Relaxed structures: amorphous SiO2/HfO2 with an oxide layer of 75% Te and 25% Mo

Each slab has the added oxide between SiO2 below and HfO2 above. Learned potentials melted, quenched and relaxed it. DFT then relaxed only its middle, for up to 12 steps.

A slab (Hf24Mo2O114Si24Te6), relaxed in r2SCAN:
170
Lattice="10.5 0 0 0 10.5 0 0 0 30" pbc="T T F"
O 8.393 4.509 5.073
O 8.244 7.063 5.063
O 7.973 9.884 5.148
O 0.347 5.81 5.284
O 7.394 2.097 5.415
O 5.726 4.216 5.548
O 3.001 4.612 5.577
Si 9.213 5.822 5.599
O 9.852 1.128 5.751
Si 8.248 0.815 5.924
Si 7.237 3.66 5.852
Si 8.273 8.459 5.904
O 0.649 3.451 5.995
Si 1.443 4.853 6.088
O 4.195 2.248 6.184
Si 4.308 3.884 6.271
O 9.821 8.393 6.341
Si 0.405 1.994 6.631
O 1.873 1.411 6.882
O 9.158 5.789 7.226
O 1.326 9.439 7.151
Si 3.43 1.327 7.272
O 7.431 8.527 7.32
O 3.8 10.243 7.376
O 7.784 0.582 7.477
O 7.485 3.846 7.465
O 1.698 5.361 7.618
Si 0.031 8.687 7.744
O 4.382 4.26 7.875
O 3.086 7.684 7.939
O 10.147 2.132 8.027
Si 2.68 9.255 7.999
Si 8.338 4.94 8.322
Si 7.905 9.722 8.358
Si 1.965 6.646 8.557
O 0.535 7.417 8.614
O 3.798 1.893 8.744
O 9.495 9.501 8.688
Si 4.674 3.17 9.11
O 7.385 5.986 9.074
O 9.227 4.117 9.399
O 2.402 9.789 9.521
O 6.048 2.38 9.558
Si 9.939 2.641 9.556
O 7.14 10.304 9.663
O 2.544 6.141 10.001
O 4.794 0.006 10.26
Si 6.132 0.903 10.331
O 0.84 2.904 10.332
O 4.02 3.911 10.358
O 5.182 6.242 10.433
O 9.064 1.66 10.529
Si 6.78 6.423 10.507
Si 3.268 10.464 10.732
Si 3.808 5.441 10.764
O 7.094 7.96 10.885
O 2.871 1.455 11.227
O 9.548 7.377 11.511
O 7.575 5.5 11.604
Si 1.473 2.149 11.651
O 8.828 9.792 11.71
O 0.559 0.819 11.925
Si 9.439 0.756 11.883
O 6.321 1.277 11.918
Te 9.512 5.482 11.88
Si 8.28 8.319 11.979
O 3.13 9.516 12.026
O 3.612 5.407 12.361
O 8.813 3.586 12.609
O 1.552 3.165 12.893
Te 4.051 8.02 12.9
O 5.294 3.505 13.014
O 8.983 1.231 13.343
Si 5.724 1.965 13.289
O 7.74 7.961 13.453
Si 4.572 4.839 13.603
O 9.459 5.836 13.691
O 2.493 7.591 13.701
O 4.4 1.251 13.874
O 5.648 5.996 13.925
Mo 8.539 2.908 14.201
O 4.724 9.22 14.218
O 6.866 1.972 14.448
Te 3.081 0.094 14.601
O 3.534 4.52 14.829
Hf 7.607 6.405 14.765
Hf 1.595 3.536 14.909
O 7.737 4.365 14.949
Te 0.341 7.453 15.023
O 10.085 3.009 15.114
O 2.259 1.732 15.256
O 1.245 5.825 15.502
O 9.19 7.096 15.899
O 3.95 7.345 16.009
O 1.031 8.704 16.312
O 3.732 10.264 16.397
O 6.454 6.787 16.49
Te 5.298 8.464 16.581
Hf 3.059 5.692 16.761
O 2.024 3.833 16.953
Te 3.766 1.583 17.611
O 1.927 1.018 17.993
O 2.153 6.855 18.015
O 4.489 5.044 18.12
O 9.687 10.35 18.102
O 9.961 2.259 18.156
Hf 1.088 9.434 18.179
O 4.941 8.036 18.417
O 5.191 0.716 18.543
Hf 6.223 6.199 18.591
O 10.42 4.713 18.709
O 7.563 7.592 18.744
Hf 1.287 3.124 18.752
O 10.444 8.082 19.141
O 3.324 2.635 19.191
O 7.349 4.788 19.268
Mo 9.505 1.064 19.423
O 2.639 9.294 19.401
Hf 0.976 6.312 19.506
O 8.007 2.147 19.831
O 2.181 4.626 19.895
Hf 9.032 4.234 20.112
Hf 6.283 0.954 20.222
Hf 4.129 4.354 20.156
Hf 8.638 8.158 20.18
O 8.053 10.183 20.155
Hf 3.963 8.277 20.319
O 0.235 0.023 20.384
O 5.012 6.328 20.405
O 0.109 2.653 20.492
O 5.434 2.815 20.656
O 9.813 6.101 20.78
O 5.341 9.771 20.937
O 2.015 7.065 21.052
O 7.372 7.384 21.688
O 9.692 8.301 22.008
O 9.064 4.04 22.137
O 3.999 4.618 22.281
O 4.017 1.239 22.441
O 6.63 1.237 22.39
O 9.337 1.341 22.418
O 6.528 4.684 22.399
O 4.067 8.088 22.405
Hf 10.425 10.148 22.355
O 1.245 4.711 22.624
Hf 0.576 6.707 22.606
Hf 5.507 2.965 22.776
Hf 5.613 6.498 22.806
O 1.317 1.052 22.948
Hf 0.175 2.909 22.883
Hf 5.414 10.178 23.119
O 1.339 8.656 23.154
Hf 8.188 7.92 23.478
O 6.213 8.446 23.608
Hf 8.099 4.612 23.802
O 9.492 6.344 23.814
Hf 2.793 4.714 23.926
O 8.927 9.819 23.917
Hf 7.967 1.298 23.955
Hf 2.893 1.434 24.087
Hf 3.033 8.06 24.063
O 4.14 3.035 24.317
O 6.861 3.05 24.285
O 4.218 6.326 24.325
O 7.062 6.285 24.304
O 9.336 2.968 24.436
O 1.764 6.469 24.367
O 1.662 3.044 24.489
O 3.594 10.015 24.512
O 6.351 0.355 24.694

A slab (Hf24Mo2O114Si24Te6), relaxed in r2SCAN:
170
Lattice="10.5 0 0 0 10.5 0 0 0 30" pbc="T T F"
O 4.413 2.258 5.102
O 3.94 5.146 5.152
O 2.058 3.404 5.29
O 4.41 7.723 5.406
O 5.436 10.142 5.493
O 2.868 0.084 5.562
Si 3.628 3.621 5.636
O 1.858 6.798 5.561
O 9.622 7.086 5.61
O 0.536 1.276 5.799
O 7.02 7.79 5.767
Si 4.308 0.776 5.85
Si 3.434 6.524 5.888
O 0.703 9.109 5.98
O 10.113 3.799 6.131
Si 5.616 8.594 6.057
Si 0.883 2.815 6.22
O 7.891 5.193 6.24
Si 0.564 7.515 6.238
Si 1.424 10.497 6.299
Si 8.194 6.815 6.361
Si 8.693 3.921 6.904
O 8.135 2.381 6.952
O 3.928 3.719 7.224
O 4.317 1.161 7.442
O 3.536 6.479 7.497
O 1.507 2.741 7.736
O 5.439 8.671 7.673
O 0.491 7.145 7.834
O 1.609 0.13 7.921
O 8.406 7.182 7.942
O 6.822 0.281 7.97
Si 7.302 1.797 8.236
Si 4.563 2.6 8.179
O 6.127 2.892 8.277
O 8.848 4.271 8.465
Si 1.221 1.483 8.723
Si 6.03 9.64 8.824
O 10.13 1.539 8.902
Si 9.74 7.282 8.88
Si 3.664 6.548 9.081
O 5.242 6.577 9.565
O 9.836 8.738 9.587
O 4.079 2.647 9.692
O 2.776 7.767 9.737
O 7.812 1.719 9.787
O 3.071 5.214 9.795
O 7.08 8.938 9.834
O 4.821 10.156 9.791
Si 8.815 4.691 10.01
O 9.68 6.095 10.029
O 1.847 1.594 10.213
Si 9.34 1.8 10.275
O 7.297 5.003 10.507
O 9.479 3.374 10.802
Si 3.161 2.235 10.938
Si 6.039 5.978 10.866
Si 9.971 9.339 11.093
O 9.815 0.505 11.19
Si 2.369 7.98 11.314
Si 3.283 5.121 11.408
Si 7.1 8.723 11.445
Si 4.563 10.135 11.408
O 0.904 8.7 11.589
O 6.629 7.206 11.749
O 3.939 1.095 11.804
O 2.828 3.595 11.798
O 4.886 5.233 11.75
O 8.65 8.857 11.938
O 3.506 8.998 11.873
O 2.491 6.462 11.988
O 6.021 9.782 12.076
O 0.97 1.821 13.876
Te 9.655 2.033 13.882
O 7.639 4.795 13.903
O 5.26 3.257 14.084
Te 8.56 6.279 14.627
O 9.014 0.419 14.679
O 4.164 6.143 14.683
Hf 5.841 5.042 14.989
Te 3.872 2.512 15.115
O 6.879 6.881 15.188
O 9.441 2.728 15.696
O 1.592 5.195 15.713
O 2.089 7.985 15.774
Mo 2.814 6.381 15.913
O 9.114 5.54 16.222
O 4.816 1.502 16.367
O 4.168 3.942 16.359
Hf 8.981 0.784 16.699
O 6.657 4.397 16.695
O 0.347 10.401 16.906
O 5.531 8.436 17.11
O 7.353 1.929 17.176
Hf 8.576 3.804 17.265
O 8.084 9.623 17.462
O 3.44 6.295 17.555
Hf 5.637 2.873 17.729
Te 1.419 9.17 17.741
Te 1.095 3.049 17.83
O 2.975 10.225 17.805
O 9.798 2.104 18.047
O 10.329 4.445 18.227
Mo 6.805 8.572 18.183
O 7.596 6.976 18.571
O 2.314 4.155 18.814
O 7.55 3.683 19.065
O 4.75 1.783 19.284
O 5.114 4.368 19.266
O 1.567 1.913 19.4
O 1.792 7.089 19.518
Hf 3.327 5.703 19.641
O 5.03 6.904 19.575
Hf 3.141 0.607 19.653
O 6.194 9.376 19.686
O 1.217 9.742 19.661
Te 10.204 6.199 19.869
Hf 6.699 5.636 19.968
O 8.732 5.231 20.624
O 0.784 4.965 20.757
O 3.52 9.595 20.89
Hf 5.011 3.072 21.025
Hf 8.311 3.148 21.069
Hf 1.593 3.208 21.081
Hf 5.116 8.246 21.075
Hf 1.749 8.37 21.063
O 3.389 4.344 21.208
O 6.802 1.872 21.45
O 10.2 2.37 21.438
O 10.451 7.353 21.422
O 3.224 1.802 21.474
O 6.566 4.34 21.465
O 3.349 7.099 21.519
O 6.679 7.064 21.506
O 1.527 3.091 23.173
O 5.029 3.089 23.171
O 8.529 3.089 23.171
O 1.528 8.342 23.181
O 5.027 8.34 23.176
O 8.533 8.338 23.179
O 1.53 0.564 23.37
O 5.031 0.563 23.368
O 8.534 0.562 23.371
O 1.53 5.816 23.373
O 5.029 5.815 23.372
O 8.532 5.813 23.371
Hf 3.28 1.678 23.656
Hf 6.783 1.677 23.655
Hf 10.281 1.678 23.658
Hf 3.28 6.93 23.664
Hf 6.781 6.927 23.662
Hf 10.28 6.93 23.665
Hf 1.529 4.342 24.759
Hf 5.029 4.34 24.757
Hf 8.53 4.34 24.757
Hf 1.53 9.594 24.763
Hf 5.031 9.593 24.76
Hf 8.532 9.592 24.762
O 3.282 3.047 25.127
O 6.78 3.048 25.125
O 10.277 3.046 25.13
O 3.286 8.299 25.136
O 6.778 8.299 25.13
O 10.278 8.297 25.139
O 3.28 0.24 25.183
O 6.782 0.24 25.182
O 10.283 0.239 25.186
O 3.279 5.488 25.187
O 6.78 5.488 25.185
O 10.28 5.487 25.187

A slab (Hf24Mo2O114Si24Te6), relaxed in r2SCAN:
170
Lattice="10.5 0 0 0 10.5 0 0 0 30" pbc="T T F"
O 0.461 9.756 5.117
O 0.655 1.933 5.223
O 9.621 7.134 5.313
O 3.019 0.403 5.55
O 9.746 4.379 5.617
Si 1.363 0.512 5.727
Si 9.87 8.713 5.811
O 8.379 9.39 5.801
Si 10.28 2.947 6.208
O 5.738 10.232 6.23
Si 9.252 5.818 6.261
Si 4.124 10.233 6.608
O 8.962 2.128 6.746
O 7.651 5.815 6.666
O 4.944 6.432 6.744
O 3.642 8.702 6.668
Si 7.14 9.61 6.858
O 2.16 6.698 7.207
O 1.25 0.537 7.343
O 0.056 8.493 7.264
Si 3.674 7.267 7.379
O 0.745 3.134 7.523
Si 6.43 6.566 7.458
O 6.796 8.162 7.522
O 10.139 5.967 7.617
Si 0.728 7.141 7.859
O 7.773 0.113 7.971
O 4.055 0.388 8.101
Si 8.644 1.46 8.198
Si 0.999 1.764 8.38
O 10.036 1.357 9.024
O 7.631 2.46 9.038
O 6.143 5.999 8.98
O 3.961 7.389 8.974
O 1.072 7.095 9.408
Si 3.611 1.062 9.51
O 2.135 1.749 9.47
O 4.536 2.339 9.792
Si 4.896 6.42 9.893
O 4.131 5.02 10.046
Si 7.574 3.1 10.53
O 8.615 4.344 10.569
O 3.616 0.041 10.764
Si 4.535 3.629 10.761
Si 0.956 7.039 10.996
O 6.136 3.64 11.126
O 5.464 7.023 11.285
O 1.071 8.61 11.313
O 10 6.448 11.39
O 8.118 1.939 11.516
O 0.555 4.051 11.602
Si 9.643 4.896 11.677
O 2.087 6.108 11.759
O 3.315 3.617 11.866
O 10.4 0.551 11.983
Si 1.991 4.513 12.268
Si 0.668 9.687 12.427
Si 3.665 10.328 12.382
Si 9.086 1.295 12.615
Si 5.734 7.872 12.638
O 4.582 9.006 12.637
O 7.288 8.33 12.801
O 2.151 10.082 13.009
O 8.913 4.84 13.131
O 4.389 1.009 13.166
O 10.051 8.908 13.33
O 8.177 0.193 13.387
O 9.586 2.423 13.646
Si 8.456 9.119 13.666
O 1.822 4.349 13.859
O 5.36 7.026 14.014
Si 9.02 3.779 14.351
O 0.804 6.71 14.834
Te 5.319 1.405 14.968
Te 3.807 7.502 15.049
O 7.708 3.503 15.225
O 8.352 8.74 15.218
O 10.103 4.348 15.44
O 3.314 5.753 15.405
Mo 1.402 5.289 15.538
Te 1.525 1.518 15.745
O 3.685 1.647 15.726
O 5.584 10.047 15.66
O 10.148 1.549 16.268
O 5.745 5.002 16.456
O 1.584 3.249 16.58
O 4.573 7.805 16.712
O 5.948 2.18 16.762
Te 9.633 9.027 16.834
Te 6.403 8.78 16.915
Mo 6.789 3.786 17.001
O 1.807 0.417 17.223
O 1.356 5.763 17.249
Hf 9.952 3.29 17.344
O 8.407 4.823 17.442
O 8.114 10.103 17.376
O 8.838 7.504 17.469
O 8.292 2.384 17.908
O 5.9 9.409 18.615
O 6.31 3.96 18.81
O 10.262 9.813 18.806
O 10.437 4.506 18.994
Hf 8.626 0.798 19.109
O 10.457 1.938 19.08
Hf 8.661 5.995 19.116
O 3.27 1.804 19.229
O 3.201 4.553 19.163
O 6.883 6.946 19.19
O 3.177 7.05 19.22
O 3.233 9.783 19.175
Hf 1.592 0.522 19.276
Te 4.799 5.725 19.405
O 10.38 7.062 19.355
O 6.683 1.335 19.511
Hf 1.526 5.806 19.507
Hf 4.845 0.502 19.599
O 8.32 9.621 20.442
O 8.404 4.388 20.509
Hf 6.777 3.078 20.627
Hf 6.734 8.362 20.637
Hf 3.19 3.171 20.709
Hf 10.258 3.253 20.697
Hf 3.171 8.463 20.692
Hf 10.142 8.541 20.67
O 1.372 9.626 20.817
O 5.027 4.425 20.89
O 1.466 4.397 21.001
O 4.946 7.042 21.029
O 5.032 9.598 21.015
O 1.486 1.842 21.103
O 8.618 1.879 21.053
O 8.503 7.16 21.144
O 4.915 1.898 21.174
O 1.549 7.102 21.178
O 3.237 3.002 22.792
O 6.739 3.003 22.792
O 10.24 3 22.795
O 3.24 8.252 22.79
O 6.742 8.253 22.789
O 10.242 8.253 22.788
O 3.239 0.475 22.985
O 6.741 0.477 22.986
O 10.239 0.473 22.988
O 3.24 5.725 22.988
O 6.737 5.725 22.987
O 10.237 5.725 22.989
Hf 1.489 1.589 23.276
Hf 4.99 1.589 23.274
Hf 8.491 1.59 23.278
Hf 1.488 6.839 23.272
Hf 4.989 6.84 23.273
Hf 8.487 6.839 23.275
Hf 3.239 4.252 24.377
Hf 6.737 4.253 24.377
Hf 10.238 4.253 24.378
Hf 3.239 9.503 24.374
Hf 6.74 9.503 24.374
Hf 10.239 9.5 24.376
O 1.489 2.957 24.749
O 4.988 2.956 24.747
O 8.49 2.958 24.749
O 1.488 8.207 24.744
O 4.991 8.209 24.745
O 8.489 8.208 24.746
O 1.49 0.148 24.802
O 4.989 0.149 24.799
O 8.489 0.149 24.804
O 1.489 5.398 24.8
O 4.989 5.399 24.801
O 8.485 5.398 24.803

A slab (Hf24Mo2O114Si24Te6), relaxed in r2SCAN:
170
Lattice="10.5 0 0 0 10.5 0 0 0 30" pbc="T T F"
O 3.448 8.718 5.059
O 0.634 7.739 5.214
O 6.03 9.548 5.189
O 8.596 8.468 5.548
O 4.009 0.845 5.656
O 7.993 0.663 5.821
Si 2.166 7.961 5.785
Si 4.506 9.771 5.771
O 9.42 3.087 5.939
O 9.349 5.873 6.031
O 2.666 6.396 6.011
Si 7.485 9.611 5.962
O 3.148 3.468 6.123
Si 9.773 7.464 6.104
O 10.472 0.589 6.205
Si 9.185 1.55 6.499
Si 3.411 1.947 6.718
Si 9.834 4.478 6.744
Si 2.521 4.906 6.719
O 0.948 4.583 6.893
O 1.863 9.152 6.9
Si 1.078 0.036 7.261
O 2.069 1.305 7.376
O 4.611 9.432 7.368
O 7.209 9.273 7.525
O 10.144 7.732 7.68
O 4.399 2.02 8.016
O 8.902 1.745 8.099
O 3.348 5.159 8.077
O 9.188 4.302 8.233
Si 5.838 8.989 8.323
O 0.243 10.16 8.601
O 5.655 7.423 8.711
Si 4.35 6.28 8.966
Si 10.237 8.644 9.025
Si 9.447 2.889 9.101
O 0.533 2.744 9.414
Si 3.974 2.027 9.556
O 3.27 7.253 9.664
O 5.915 9.875 9.696
O 3.248 0.591 9.85
O 0.811 7.826 9.904
O 1.043 5.153 10.03
O 8.897 8.571 9.975
O 3.012 3.23 10.063
O 5.16 5.439 10.11
O 5.402 1.982 10.326
Si 1.468 3.623 10.409
O 8.764 2.574 10.528
Si 0.735 6.507 10.842
Si 5.875 0.513 10.871
O 7.175 6.943 11.271
Si 3.141 7.624 11.253
Si 3.178 0.088 11.396
Si 5.718 6.262 11.414
Si 8.602 7.714 11.354
O 9.756 6.545 11.513
O 2.62 9.109 11.518
O 7.277 0.706 11.608
Si 8.594 1.617 11.848
O 4.625 7.395 11.841
O 4.708 0.118 11.95
O 1.976 6.679 11.896
O 2.118 1.132 12.024
O 1.179 3.497 12.002
O 9.729 0.514 12.296
O 5.666 5.217 12.664
O 8.652 8.658 12.662
O 8.401 2.709 13.034
Te 2.202 2.415 13.419
Si 9.459 9.854 13.466
Te 9.61 3.73 14.146
O 0.217 9.133 14.239
O 0.537 2.319 14.312
O 7.927 5.27 14.348
O 2.6 0.747 14.429
Mo 6.21 5.616 14.415
O 8.574 0.098 14.583
O 6.042 7.291 14.935
O 4.875 9.861 15.024
Te 0.396 7.356 15.182
O 5.474 4.559 15.512
O 2.235 7.448 15.497
O 8.812 2.972 15.628
Mo 3.665 0.44 15.901
O 9.909 5.326 16.106
O 4.007 2.087 16.241
Te 8.327 0.502 16.5
Hf 5.769 8.787 16.478
O 7.69 9.204 16.675
O 2.508 9.999 16.906
O 0.259 7.694 17.046
O 10.006 0.155 17.197
Te 8.574 4.548 17.16
O 4.512 7.517 17.331
O 5.075 10.454 17.401
Hf 2.373 8.011 17.556
O 9.757 3.469 18.088
O 8.459 5.862 18.69
Te 4.477 3.419 18.758
O 2.749 6.358 18.788
O 8.265 1.217 18.857
O 3.383 1.714 18.993
O 1.02 8.745 19.096
O 5.817 2.142 19.232
O 6.091 8.799 19.212
O 3.554 8.939 19.153
O 8.934 8.858 19.187
Hf 9.948 0.145 19.328
O 5.664 5.243 19.252
Hf 4.823 0.104 19.438
O 0.439 5.186 19.435
Hf 4.779 7.143 19.439
Hf 10.004 7.146 19.401
O 0.503 2.048 19.471
Si 10.327 3.611 19.694
O 3.428 3.821 20.338
O 8.85 3.616 20.482
Hf 7.488 1.883 20.611
Hf 7.347 5.347 20.603
Hf 2.142 5.528 20.617
Hf 2.161 1.811 20.667
Hf 2.265 8.9 20.732
Hf 7.563 8.876 20.671
O 8.683 7.035 20.902
O 0.925 0.093 21.026
O 8.724 0.148 21.015
O 3.431 0.156 20.968
O 6.178 0.176 21.02
O 3.476 7.125 21.031
O 0.963 3.644 21.137
O 6.181 7.072 21.076
O 0.874 7.173 21.087
O 6.406 3.635 21.215
O 2.086 1.894 22.785
O 7.336 1.884 22.786
O 2.088 5.382 22.78
O 7.337 5.386 22.783
O 2.088 8.885 22.784
O 7.338 8.88 22.785
O 4.811 1.883 22.979
O 10.059 1.888 22.977
O 4.812 5.383 22.976
O 10.062 5.386 22.973
O 4.812 8.882 22.976
O 10.064 8.889 22.979
Hf 0.676 0.139 23.269
Hf 5.927 0.133 23.27
Hf 0.679 3.637 23.267
Hf 5.927 3.635 23.269
Hf 0.679 7.135 23.264
Hf 5.93 7.133 23.269
Hf 3.342 1.885 24.368
Hf 8.593 1.885 24.369
Hf 3.343 5.383 24.365
Hf 8.596 5.384 24.366
Hf 3.344 8.882 24.367
Hf 8.594 8.883 24.368
O 2.05 0.141 24.738
O 7.299 0.134 24.739
O 2.051 3.641 24.742
O 7.302 3.637 24.739
O 2.052 7.134 24.736
O 7.303 7.135 24.743
O 4.49 0.132 24.792
O 9.74 0.136 24.794
O 4.492 3.634 24.793
O 9.743 3.635 24.792
O 4.492 7.133 24.793
O 9.744 7.134 24.789

A slab (Hf24Mo2O114Si24Te6), relaxed in r2SCAN:
170
Lattice="10.5 0 0 0 10.5 0 0 0 30" pbc="T T F"
O 6.463 9.793 5.137
O 0.962 0.732 5.19
O 8.982 10.395 5.198
O 3.79 0.089 5.418
O 9.45 2.54 5.439
O 8.366 7.775 5.375
O 7.145 3.904 5.518
O 9.337 5.275 5.748
Si 7.912 9.303 5.716
Si 9.97 1.032 5.798
O 4.889 5.607 5.821
O 4.597 8.189 5.865
Si 5.062 9.721 5.975
Si 2.286 0.317 6.054
O 4.737 3.018 6.061
Si 8.681 3.822 6.086
Si 5.747 4.28 6.253
Si 9.066 6.73 6.43
Si 4.341 6.861 6.726
O 0.046 7.358 6.76
O 1.889 9.407 6.766
O 2.49 1.681 6.928
O 2.732 6.909 7.071
Si 3.699 2.698 7.251
Si 1.471 7.931 7.324
O 7.829 9.237 7.35
O 9.979 0.842 7.414
O 5.452 10.163 7.514
O 8.748 3.639 7.705
O 8.011 6.479 7.689
O 3.157 4.156 7.791
O 6.177 4.528 7.803
O 5.326 6.929 8.036
O 0.675 4.201 8.43
Si 6.609 5.971 8.41
Si 6.807 9.943 8.404
O 4.516 2.015 8.47
O 7.557 0.876 8.686
Si 9.178 0.877 8.817
O 1.148 8.242 8.876
Si 9.745 3.69 8.978
Si 2.187 4.153 9.076
O 9.512 9.953 9.481
O 9.684 2.197 9.614
O 6.314 9.289 9.778
Si 3.709 1.619 9.875
O 2.524 2.78 9.935
O 2.571 5.483 9.899
Si 10.491 8.761 9.892
O 6.827 6.091 10.014
O 3.017 0.111 10.086
O 9.437 4.787 10.106
O 9.572 7.468 10.184
Si 9.792 6.083 11.004
O 2.898 7.925 11.008
O 4.791 1.612 11.077
O 0.816 9.393 11.125
Si 2.388 6.385 11.233
Si 2.43 9.495 11.154
Si 6.53 9.537 11.379
Si 7.152 6.622 11.528
O 0.801 6.197 11.584
O 7.205 0.45 11.669
O 7.346 8.205 11.791
O 8.565 6.012 12.074
Te 6.261 2.205 12.182
O 5.118 9.391 12.224
O 3.279 5.767 12.426
O 5.923 6.16 12.455
O 4.906 3.691 12.639
O 2.637 10.035 12.7
O 9.819 3.077 12.78
Si 4.698 5.218 12.969
O 5.755 1.38 13.748
Te 4.197 10.017 13.779
O 0.172 5.573 14.132
Mo 10.099 3.788 14.291
O 9.875 0.367 14.406
O 3.998 8.288 14.522
O 4.772 5.5 14.606
O 0.236 8.147 14.884
O 0.724 2.88 15.209
O 8.567 4.004 15.246
Te 5.608 7.025 15.328
Si 0.445 6.574 15.37
Mo 0.326 9.924 15.425
O 2.035 0.03 15.681
O 2.016 6.422 15.734
O 6.96 6.089 16.268
O 9.964 6.261 16.625
Te 6.982 1.788 16.782
O 5.475 2.861 17.039
O 4.57 6.785 16.973
O 10.118 9.993 17.003
Te 3.1 1.196 17.125
Hf 8.336 4.984 17.088
Te 2.702 7.459 17.241
O 4.369 10.308 17.2
O 8.123 3.013 17.557
O 1.988 6.066 18.321
O 1.805 0.76 18.435
O 6.687 1.019 18.508
O 6.737 5.024 18.74
O 9.362 5.153 18.867
O 1.288 8.449 18.899
O 6.448 8.378 18.891
O 9.438 1.227 19.001
O 4.062 1.629 18.956
O 3.919 8.249 18.997
O 9.291 8.373 19.036
Hf 5.342 3.313 19.145
O 4.187 4.917 19.059
Hf 5.288 10.019 19.191
Hf 0.018 10.131 19.215
Hf 5.41 6.63 19.324
Hf 0.066 6.76 19.262
O 1.668 3.264 20.223
Hf 8.143 1.44 20.432
O 6.82 3.074 20.414
Hf 2.603 1.549 20.478
Hf 8.102 4.827 20.467
Hf 2.716 4.931 20.491
Hf 7.884 8.442 20.491
Hf 2.585 8.459 20.547
O 6.786 10.226 20.601
O 6.831 6.623 20.726
O 1.482 10.276 20.717
O 1.489 6.613 20.753
O 4.049 10.127 20.82
O 4.117 3.171 20.947
O 9.351 6.635 20.942
O 4.096 6.673 20.949
O 9.235 3.187 20.996
O 9.312 10.095 20.956
O 2.923 1.415 22.599
O 8.176 1.421 22.584
O 2.924 4.904 22.605
O 8.176 4.916 22.584
O 2.926 8.402 22.598
O 8.179 8.414 22.582
O 0.201 1.417 22.794
O 5.447 1.417 22.782
O 0.202 4.915 22.797
O 5.449 4.915 22.788
O 0.204 8.417 22.789
O 5.45 8.413 22.778
Hf 4.329 3.164 23.084
Hf 9.586 3.167 23.076
Hf 4.332 6.663 23.083
Hf 9.587 6.667 23.072
Hf 4.333 10.163 23.075
Hf 9.588 10.166 23.073
Hf 1.669 1.412 24.185
Hf 6.917 1.417 24.167
Hf 1.667 4.912 24.189
Hf 6.921 4.917 24.169
Hf 1.669 8.412 24.183
Hf 6.92 8.416 24.164
O 8.208 3.17 24.541
O 8.209 6.67 24.536
O 2.96 10.158 24.546
O 8.208 10.167 24.534
O 0.517 3.164 24.613
O 2.96 3.157 24.562
O 5.769 3.166 24.604
O 0.516 6.667 24.609
O 2.959 6.661 24.557
O 5.769 6.67 24.604
O 0.518 10.164 24.611
O 5.769 10.166 24.597
